Relaxed structures: amorphous Si54Ba34Al12 oxide

A learned potential made each cell by melting and quenching, and DFT then relaxed it at 0 K.

A cell of the glass, with its volume free (Al4Ba13O61Si21), relaxed in r2SCAN+rVV10:
99
Lattice="11.4428 0 0 0 11.4428 0 0 0 11.4428" pbc="T T T"
O 7.618 2.902 0.009
O 1.101 9.15 0.044
O 5.938 9.794 0.093
Si 6.1 2.232 0.155
Si 1.71 10.623 0.229
Ba 10.154 1.083 0.647
O 6.357 6.411 0.747
O 9.714 6.757 0.677
O 4.107 7.986 0.894
O 1.628 3.815 0.994
Ba 1.729 6.823 1.072
Ba 8.291 8.861 1.241
O 10.395 3.613 1.639
Si 5.219 7.037 1.711
O 6.001 1.903 1.757
O 1.509 11.139 1.81
Si 0.462 3.85 2.082
O 10.478 10.051 2.139
Ba 8.295 4.99 2.369
O 4.25 5.948 2.444
Ba 4.273 10.227 2.614
Ba 3.762 3.38 2.786
O 5.902 8.052 2.816
Si 0.362 10.534 2.853
O 6.893 11.023 2.892
O 0.697 5.261 2.976
Si 6.302 1.043 3.172
O 0.926 2.684 3.189
O 1.293 9.485 3.721
O 11.432 0.339 3.844
O 4.871 1.007 3.907
O 7.38 2.049 3.927
Si 0.025 1.901 4.262
O 9.908 2.355 4.286
Si 0.537 5.524 4.613
O 7.582 6.177 4.637
O 11.202 6.99 4.658
Ba 7.617 9.025 4.669
Ba 4.734 6.797 4.873
Si 8.568 1.789 4.98
O 4.788 4.117 4.957
O 3.615 9.229 4.971
Si 2.082 9.587 5.172
O 11.096 4.43 5.288
O 2.039 5.684 5.271
O 8.797 0.266 5.403
O 10.204 9.351 5.353
O 0.725 1.973 5.721
O 2.011 11.151 5.678
Si 11.141 8.115 5.798
O 1.188 8.645 6.154
O 8.269 2.686 6.347
Al 7.65 5.876 6.324
Al 9.881 10.756 6.353
Si 5.077 4.019 6.508
O 6.524 10.159 6.555
Si 1.211 0.731 6.686
Ba 4.371 0.008 6.842
Al 2.558 5.504 6.943
O 5.693 2.571 7.049
O 6.176 5.156 6.971
O 11.261 0.02 7.129
O 7.861 7.543 7.102
O 10.6 7.621 7.262
O 3.734 4.276 7.39
O 9.053 5.454 7.413
O 3.422 6.994 7.395
Ba 10.741 3.474 7.517
Si 7.215 2.345 7.572
O 8.974 10.186 7.743
O 2.098 1.325 7.846
Si 7.412 10.604 7.8
O 7.363 0.81 7.94
Si 9.197 7.024 7.859
O 1.197 5.201 8.015
O 2.793 9.686 8.056
Si 3.058 8.182 8.471
O 7.508 3.298 8.849
O 1.625 7.571 9.148
Ba 0.028 9.686 9.179
O 6.657 10.194 9.173
Si 1.366 5.976 9.433
O 9.347 7.291 9.476
O 4.221 8.138 9.632
Ba 5.267 5.596 9.843
O 9.832 2.5 9.915
Ba 2.465 2.578 10.201
Si 8.529 3.359 10.151
O 2.598 5.399 10.265
O 11.389 5.827 10.251
O 8.827 4.936 10.406
Si 9.83 6.199 10.644
O 6.076 0.872 10.702
Si 6.818 10.853 10.661
O 0.964 0.297 10.767
Al 4.367 9.155 11.042
O 4.907 3.202 11.175
O 8.339 10.903 11.15
O 3.336 10.547 11.427

A cell of the glass, with its volume free (Al4Ba13O61Si21), relaxed in r2SCAN+rVV10:
99
Lattice="11.6373 0 0 0 11.6373 0 0 0 11.6373" pbc="T T T"
O 6.565 7.227 0.128
O 7.705 4.201 0.232
Ba 4.297 8.621 0.28
O 9.802 5.679 0.384
O 2.692 11.368 0.351
O 9.415 10.035 0.458
Si 6.608 11.369 0.588
Si 11.107 6.594 0.702
Ba 0.564 2.855 0.832
O 0.74 5.552 0.84
Si 2.363 5.973 0.941
O 5.136 0.005 1.329
O 3.003 4.574 1.409
Si 3.603 0.467 1.457
Ba 0.247 9.784 1.618
O 3.391 2.034 1.675
Si 6.823 7.365 1.678
Si 7.248 4.31 1.794
O 5.817 3.588 1.858
Si 8.71 9.822 1.888
O 2.584 7.172 2.045
O 8.196 8.249 2.04
O 7.393 10.837 1.982
Al 4.125 3.558 2.242
O 10.955 7.326 2.151
O 7.153 5.859 2.333
O 5.685 8.083 2.562
O 8.458 3.644 2.68
O 3.13 11.334 2.839
O 9.68 10.173 3.111
O 10.974 3.054 3.41
Si 9.736 4.055 3.636
O 10.082 5.614 3.601
Al 2.1 7.322 3.704
Si 11.244 6.911 3.763
O 0.699 8.363 3.855
Ba 5.531 10.304 3.93
O 3.974 3.987 3.956
O 0.977 5.963 4.043
O 0.735 11.588 4.012
Si 2.297 0.16 4.173
Ba 9.856 0.674 4.367
Ba 7.693 7.027 4.705
O 2.788 1.605 4.794
O 3.226 7.86 4.879
O 6.469 3.935 4.963
O 10.434 7.462 5.117
O 9.134 3.819 5.174
Si 4.934 4.447 5.156
O 5.139 6.054 5.155
Ba 1.407 3.841 5.35
O 3.042 10.89 5.355
O 5.743 8.537 5.647
Si 4.546 7.49 5.713
O 7.728 1.81 5.775
Si 7.726 3.435 5.873
O 5.378 0.66 6.133
Al 3.655 0.764 6.132
Ba 0.728 9.725 6.095
O 7.558 10.952 6.367
O 4.263 3.937 6.563
O 8.892 8.735 6.596
Si 6.893 0.783 6.735
Si 10.033 7.539 6.706
O 10.19 11.082 6.68
O 9.184 6.224 7.064
Si 8.883 10.279 7.171
O 4.126 7.212 7.253
O 7.556 4.001 7.359
O 2.858 0.926 7.622
O 2.082 4.946 7.65
O 11.259 7.923 7.625
Si 3.522 4.402 8.011
Al 8.018 5.503 8.126
O 6.696 6.661 8.215
O 7.002 1.135 8.269
Si 5.112 6.845 8.546
O 8.55 10.216 8.741
Ba 5.71 10.381 8.805
O 4.568 5.323 8.879
O 3.55 3.071 8.964
Si 3.211 1.471 9.104
Ba 1.561 7.535 9.29
O 4.789 8.054 9.521
O 8.665 5.182 9.698
O 4.465 0.787 9.804
O 1.864 1.325 10.022
O 1.564 10.186 9.959
Ba 6.131 2.815 10.067
Ba 9.475 0.504 10.341
Ba 8.586 8.151 10.45
Si 1.51 11.536 10.795
O 10.043 3.192 11
Si 9.136 4.501 11.094
O 2.851 6.549 11.191
O 11.326 7.704 11.223
O 6.435 10.139 11.213
O 0.174 0.302 11.623
O 7.269 1.036 11.6

A cell of the glass, with its volume free (Al4Ba13O61Si21), relaxed in r2SCAN+rVV10:
99
Lattice="11.4662 0 0 0 11.4662 0 0 0 11.4662" pbc="T T T"
Si 5.654 2.874 0.02
O 7.622 10.033 0.061
O 7.075 3.689 0.202
O 0.16 5.662 0.191
Ba 7.192 6.856 0.399
Si 9.235 9.953 0.399
O 9.611 8.413 0.544
Al 2.365 9.743 1.096
O 2.961 4.583 1.161
O 1.278 8.426 1.205
Ba 10.924 1.912 1.41
O 4.967 2.748 1.513
O 1.966 11.386 1.624
O 9.454 10.922 1.701
O 3.785 9.338 2.046
Si 3.628 3.505 2.092
O 8.538 5.74 2.261
Ba 3.136 6.852 2.331
O 2.56 2.315 2.426
Ba 10.863 6.992 2.443
O 8.945 2.992 2.548
Si 2.636 0.748 2.845
O 5.609 6.456 3.009
O 4.146 0.214 3.062
Si 8.353 4.371 3.082
O 6.083 9.963 3.349
Si 4.516 10.067 3.284
Si 9.556 10.502 3.331
Ba 6.64 1.302 3.451
O 6.75 4.105 3.489
O 4.113 4.229 3.477
O 9.539 8.916 3.5
O 11.017 11.195 3.657
Si 5.496 5.083 3.823
O 8.501 11.281 4.22
O 1.844 0.634 4.253
Ba 7.325 8.118 4.412
O 1.366 9.471 4.521
O 8.958 4.724 4.606
O 3.831 9.436 4.653
Si 0.77 10.951 4.667
O 0.036 5.286 4.845
O 1.93 7.174 4.897
O 10.694 2.71 5.411
Si 10.289 4.239 5.406
O 5.289 5.336 5.416
Si 2.572 8.651 5.453
O 5.08 0.777 5.609
Si 1.139 6.057 5.809
O 0.366 11.216 6.244
O 6.909 2.451 6.329
O 2.214 4.942 6.281
Al 3.947 4.737 6.42
O 3.846 7.761 6.352
Ba 8.886 0.618 6.634
Si 5.402 1.946 6.658
O 4.244 3.085 6.728
O 7.52 9.495 6.76
O 2.139 9.385 6.903
O 9.994 4.69 6.958
O 0.338 6.787 7.009
Ba 4.868 10.371 7.108
Ba 7.242 4.747 7.303
O 8.799 7.191 7.341
Ba 0.869 2.599 7.427
Si 1.337 10.676 7.49
O 6.164 7.471 7.634
Al 10.268 6.254 7.685
Si 4.538 7.226 7.69
Si 7.642 8.252 7.747
O 2.385 0.334 7.931
O 4.339 5.644 7.906
O 5.402 1.307 8.206
O 10.469 1.027 8.58
O 0.382 10.286 8.767
O 3.861 8.054 8.938
O 7.431 11.287 9.138
O 7.764 2.757 9.299
O 7.771 8.664 9.333
Al 6.687 1.383 9.393
O 10.496 6.049 9.38
O 0.694 3.974 9.648
Si 11.097 0.071 9.678
O 7.703 5.372 9.788
O 5.464 9.746 10.047
Si 7.084 9.993 10.005
Ba 2.922 5.267 10.215
Ba 3.191 0.966 10.301
Si 8.108 3.947 10.377
Si 11.023 4.853 10.396
Ba 0.192 8.152 10.402
Si 4.229 8.698 10.427
O 4.583 3.442 10.452
O 10.056 10.611 10.605
O 0.649 0.774 10.69
O 9.698 3.896 10.833
O 3.009 9.695 10.871
O 5.996 1.347 11.013
O 4.533 7.459 11.379

A cell of the glass, with its volume free (Al4Ba13O61Si21), relaxed in r2SCAN+rVV10:
99
Lattice="11.6067 0 0 0 11.6067 0 0 0 11.6067" pbc="T T T"
O 6.531 1.274 0.068
O 10.867 7.245 0.237
O 0.678 9.563 0.18
Ba 3.532 1.615 0.297
O 5.782 9.548 0.352
Si 1.19 4.189 0.47
O 1.143 2.612 0.643
Ba 11.441 0.416 0.831
O 9.716 9.566 0.8
O 5.506 3.507 0.938
Si 11.092 8.748 0.868
Si 5.488 5.134 1.094
Si 6.627 2.317 1.28
O 8.076 3.134 1.37
O 9.655 5.285 1.485
O 6.985 5.534 1.653
O 1.288 5.05 1.842
Ba 7.818 10.929 1.801
Si 8.28 4.611 2.009
O 4.27 5.585 1.958
O 2.279 0.537 2.438
O 2.36 7.624 2.44
O 7.646 8.404 2.403
Ba 3.933 9.876 2.449
Al 2.687 5.908 2.491
O 11.442 8.472 2.502
O 6.369 1.554 2.664
Si 1.223 8.303 3.339
O 0.073 1.571 3.648
O 8.327 4.504 3.629
O 9.834 11.261 3.562
Si 6.775 8.151 3.697
Si 1.761 1.236 3.775
O 5.218 7.929 3.764
O 2.41 2.736 3.976
O 1.757 9.664 3.978
O 2.561 5.325 4.119
Ba 11.557 4.408 4.183
Si 10.482 0.761 4.475
O 7.148 9.611 4.546
O 7.52 6.954 4.585
O 0.8 7.366 4.639
Si 3.174 3.963 4.763
O 4.755 4.032 4.774
Ba 9.877 8.67 4.754
Si 8.328 5.548 4.933
O 4.096 10.608 4.989
Ba 6.577 2.4 5.097
O 1.863 0.443 5.168
O 9.414 1.898 5.184
O 9.841 5.978 5.179
Al 2.327 10.372 5.566
O 11.039 0.413 6.011
Ba 5.208 6.323 5.955
Si 6.965 9.948 6.119
O 7.588 4.824 6.153
Si 1.346 7.521 6.206
O 4.437 1.517 6.344
O 2.482 4.043 6.255
Si 4.439 11.533 6.301
O 1.351 9.101 6.533
Si 10.306 1.784 6.638
O 6.106 11.259 6.556
O 2.78 6.848 6.667
O 8.475 10.227 6.711
O 11.152 3.115 6.794
O 6.316 8.674 6.863
O 0.469 6.352 6.972
O 3.209 10.925 7.235
Al 1.923 5.349 7.262
O 9.775 8.048 7.419
Ba 2.052 1.828 7.633
Ba 9.813 5.454 7.929
O 9.605 1.294 8.039
Si 9.207 9.402 7.994
Al 6.388 8.76 8.593
O 10.34 10.392 8.606
O 1.693 4.525 8.758
O 6.041 7.158 9.12
O 7.997 9.269 9.093
Si 10.384 0.331 9.232
O 3.917 5.623 9.244
O 5.412 9.983 9.349
Ba 7.078 0.581 9.392
Ba 1.584 9.763 9.35
O 0.347 0.588 9.452
O 3.635 2.879 9.576
Si 2.985 4.323 9.72
Si 4.803 6.708 10.053
O 9.423 0.476 10.501
O 9.182 5.764 10.481
O 4.011 8.079 10.497
Si 4.683 9.638 10.787
O 3.49 10.668 11.074
O 11.5 4.723 11.238
O 2.568 4.615 11.269
O 5.495 5.941 11.295
Si 10.303 5.734 11.604
Ba 7.851 7.782 11.557

A cell of the glass, with its volume free (Al6Ba13O62Si20), relaxed in r2SCAN+rVV10:
101
Lattice="11.6406 0 0 0 11.6406 0 0 0 11.6406" pbc="T T T"
Al 1.676 5.356 0.06
O 8.856 7.58 0.114
O 4.039 11.362 0.051
O 2.46 1.852 0.228
O 1.315 11.178 0.219
O 10.975 1.541 0.828
Al 0.895 2.253 0.79
O 0.713 4.058 0.845
O 5.634 9.443 0.9
Si 3.997 9.895 0.855
Si 6.883 10.499 0.908
O 2.457 6.234 1.312
O 8.196 9.689 1.491
O 8.394 1.82 1.556
Si 8.811 8.202 1.573
O 10.344 8.291 2.05
O 5.928 2.5 2.067
Ba 7.567 4.538 2.073
Al 10.02 2.005 2.198
O 5.223 5.572 2.217
O 6.575 11.523 2.178
Si 7.038 1.431 2.396
O 3.55 10.134 2.371
Si 0.317 3.996 2.456
O 1.001 2.501 2.645
O 10.344 3.741 2.633
O 7.954 7.203 2.571
Ba 3.649 3.067 2.763
Al 1.951 6.659 2.908
O 1.006 8.109 3.221
Ba 1.315 11.15 3.156
O 0.907 5.208 3.29
Si 11.065 8.219 3.524
O 10.073 1.103 3.68
Si 4.748 6.018 3.681
O 3.386 6.886 3.865
O 7.473 1.6 3.995
O 5.841 7.208 4.239
Si 7.48 7.263 4.159
O 10.797 9.684 4.24
Ba 5.228 10.009 4.299
O 3.208 1.106 4.625
O 4.635 4.714 4.631
O 10.489 7.162 4.554
Si 8.829 0.962 4.702
O 7.929 8.676 4.706
O 7.927 5.865 4.885
Al 9.311 9.608 5.231
O 8.488 11.127 5.165
Ba 10.573 4.765 5.336
O 2.491 10.277 5.38
Si 3.105 0.057 5.881
O 9.141 1.843 6.046
O 1.515 5.699 6.119
Ba 4.989 2.593 6.414
Ba 0.811 8.488 6.458
O 4.619 11.518 6.474
Si 7.617 5.637 6.552
O 6.326 4.732 6.831
O 9.933 9.269 6.84
Ba 4.291 6.435 6.864
O 7.19 7.162 7.047
O 2.17 0.747 7.068
O 8.913 5.016 7.194
O 0.317 3.529 7.365
Si 1.248 4.948 7.494
Si 8.746 1.389 7.575
O 7.205 1.572 7.94
O 9.294 11.559 8.006
O 2.68 4.479 8.123
O 7.702 9.531 8.202
Si 9.31 9.911 8.193
Si 6.822 8.15 8.306
O 5.286 8.558 8.275
Si 1.522 0.176 8.449
O 0.333 5.978 8.358
O 1.057 10.296 8.385
O 9.686 2.38 8.517
Si 11.298 2.731 8.652
O 0.345 1.27 8.894
Ba 5.414 11.261 9.027
O 4.554 2.893 9.125
Ba 7.102 3.911 9.23
O 4.811 5.496 9.247
Si 3.758 4.266 9.398
O 2.673 0.335 9.626
O 10.033 9.602 9.573
O 7.26 7.381 9.682
Al 11.116 5.474 9.812
O 11.406 3.713 9.913
O 9.426 5.805 9.903
Si 8.245 6.544 10.677
Ba 0.744 8.875 10.722
Ba 9.636 0.22 10.768
O 2.918 4.572 10.765
O 0.431 6.309 10.99
O 7.182 11.224 11.175
Si 2.578 0.339 11.265
O 7.306 5.463 11.418
Ba 4.804 6.758 11.525
O 3.257 8.836 11.563
